Relaxed surfaces of AgZn2AlTe4 (I-42m)

Miller indices refer to the conventional cell with roughly a = 6.2 Å, c = 12.1 Å. A slab's termination, or an adsorbate's site, needn't be the most stable one. Unless it was free, the lattice is the bulk crystal's, which may come from another functional.

A (110) slab (3 Ag, 3 Al, 12 Te and 6 Zn atoms), relaxed in r2SCAN+rVV10 with the first 8 atoms held:
24
Lattice="7.487 0 0 -2.3529 7.1077 0 0 0 25.4422" pbc="T T F"
Te 6.226 0.911 11.584
Zn 3.744 0 11.666
Zn -1.176 3.554 11.666
Te 1.306 4.464 11.748
Ag 0 0 13.858
Te 2.592 0.933 13.858
Al 2.567 3.554 13.858
Te 5.063 4.354 13.858
Te 1.3 4.469 6.764
Te 6.325 0.84 7.291
Zn -0.724 3.404 7.877
Zn 1.675 6.725 7.877
Ag 2.301 3.746 9.223
Te 2.486 0.907 9.526
Te 5.055 4.462 9.526
Al -2.332 7.092 9.459
Te 1.269 4.491 15.92
Zn 3.69 0.033 16.108
Te 6.2 0.93 16.142
Zn 6.263 3.595 16.108
Ag 2.948 3.279 17.65
Al -1.953 6.819 17.646
Te 2.613 0.692 18.407
Te 5.298 4.409 18.407

A (001) slab (3 Ag, 3 Al, 12 Te and 6 Zn atoms), relaxed in r2SCAN+rVV10:
24
Lattice="6.1999 0 0 0 6.1999 0 0 0 32.6078" pbc="T T F"
Te 1.846 1.487 8.582
Te 4.354 4.713 8.582
Zn 0 3.1 8.685
Ag 0 0 10.1
Al 3.1 3.1 10.25
Te 4.627 1.604 11.779
Te 1.573 4.596 11.779
Zn 3.1 0 13.245
Zn 0 3.1 13.285
Te 1.5 1.488 14.748
Te 4.7 4.712 14.748
Al 0 0 16.304
Ag 3.1 3.1 16.304
Te 4.7 1.488 17.86
Te 1.5 4.712 17.86
Zn 0 3.1 19.323
Zn 3.1 0 19.363
Te 1.573 1.604 20.829
Te 4.627 4.596 20.829
Al 3.1 3.1 22.358
Ag 0 0 22.508
Zn 0 3.1 23.922
Te 4.354 1.487 24.025
Te 1.846 4.713 24.025

A (102) slab (5 Ag, 5 Al, 20 Te and 10 Zn atoms), relaxed in r2SCAN+rVV10:
40
Lattice="6.1999 0 0 0 17.3523 0 0 0 23.2095" pbc="T T F"
Te 1.279 6.488 6.796
Te 1.735 2.323 6.986
Te 1.652 14.938 7.098
Te 1.593 10.676 7.337
Ag 0.507 0.017 7.685
Zn 0.335 4.266 7.824
Al 0.39 8.502 8.026
Zn 0.372 12.903 7.982
Ag 2.627 6.491 9.217
Zn 2.914 2.131 9.269
Al 2.997 15.155 9.294
Te 4.485 17.314 9.289
Te 4.503 4.309 9.446
Zn 3.076 10.74 9.537
Te 4.484 12.956 9.464
Te 4.579 8.559 9.622
Zn 6.069 17.318 11.371
Te 1.38 2.132 11.494
Te 1.55 15.229 11.505
Al 5.99 4.246 11.605
Ag 0.043 12.922 11.605
Te 1.38 6.359 11.716
Te 1.55 10.614 11.704
Zn 6.069 8.526 11.839
Te 4.579 17.284 13.587
Te 4.484 12.888 13.746
Zn 3.076 15.103 13.672
Te 4.503 4.182 13.763
Zn 2.914 6.36 13.941
Te 4.485 8.529 13.92
Al 2.997 10.689 13.916
Ag 2.627 2.001 13.992
Zn 0.372 12.94 15.227
Al 0.39 17.342 15.184
Zn 0.335 4.226 15.386
Ag 0.507 8.475 15.524
Te 1.593 15.167 15.872
Te 1.652 10.905 16.111
Te 1.735 6.168 16.224
Te 1.279 2.003 16.414

A (101) slab (6 Ag, 6 Al, 24 Te and 12 Zn atoms), relaxed in r2SCAN+rVV10 with the first 22 atoms held:
48
Lattice="7.487 0 0 -2.3529 11.2871 0 0 0 30.9642" pbc="T T F"
Te 1.261 4.471 11.997
Te 3.828 10.115 11.997
Ag 4.92 1.168 12.721
Ag 0 6.811 12.721
Te 2.328 0.58 13.446
Te 4.895 6.224 13.446
Zn 1.176 2.87 14.102
Zn 3.744 8.514 14.102
Te 6.181 2.361 14.861
Te 1.261 8.004 14.861
Al 4.92 4.573 15.482
Al 0 10.217 15.482
Te 2.424 4.07 16.103
Te 4.991 9.713 16.103
Zn 6.096 0.633 16.862
Zn 1.176 6.276 16.862
Te 6.181 5.639 17.518
Te 1.261 11.282 17.518
Ag 2.353 2.335 18.243
Ag 4.92 7.979 18.243
Te -0.239 1.748 18.968
Te 2.328 7.391 18.968
Te 2.304 10.43 7.741
Te 0.116 5.112 7.83
Ag 4.736 11.267 8.106
Zn 4.032 1.217 9.106
Te 3.738 6.718 9.169
Zn -1.157 6.847 9.173
Te 1.416 1.3 9.42
Al 0.092 3.579 9.834
Al 2.63 8.962 9.93
Te 5.11 2.967 10.616
Te 0.096 8.605 10.625
Zn 3.69 5.179 11.296
Zn -1.201 10.774 11.367
Zn 1.176 9.663 19.604
Zn 6.228 4.062 19.666
Te 3.651 3.639 20.288
Te -1.339 9.262 20.382
Al 7.271 0.239 21.116
Al 2.304 5.779 21.053
Te 2.334 11.07 21.552
Zn 2.915 1.747 21.848
Te -0.111 5.093 21.797
Zn 5.778 7.125 21.776
Ag 2.679 8.838 22.841
Te 0.857 1.263 23.183
Te 3.688 6.472 23.181
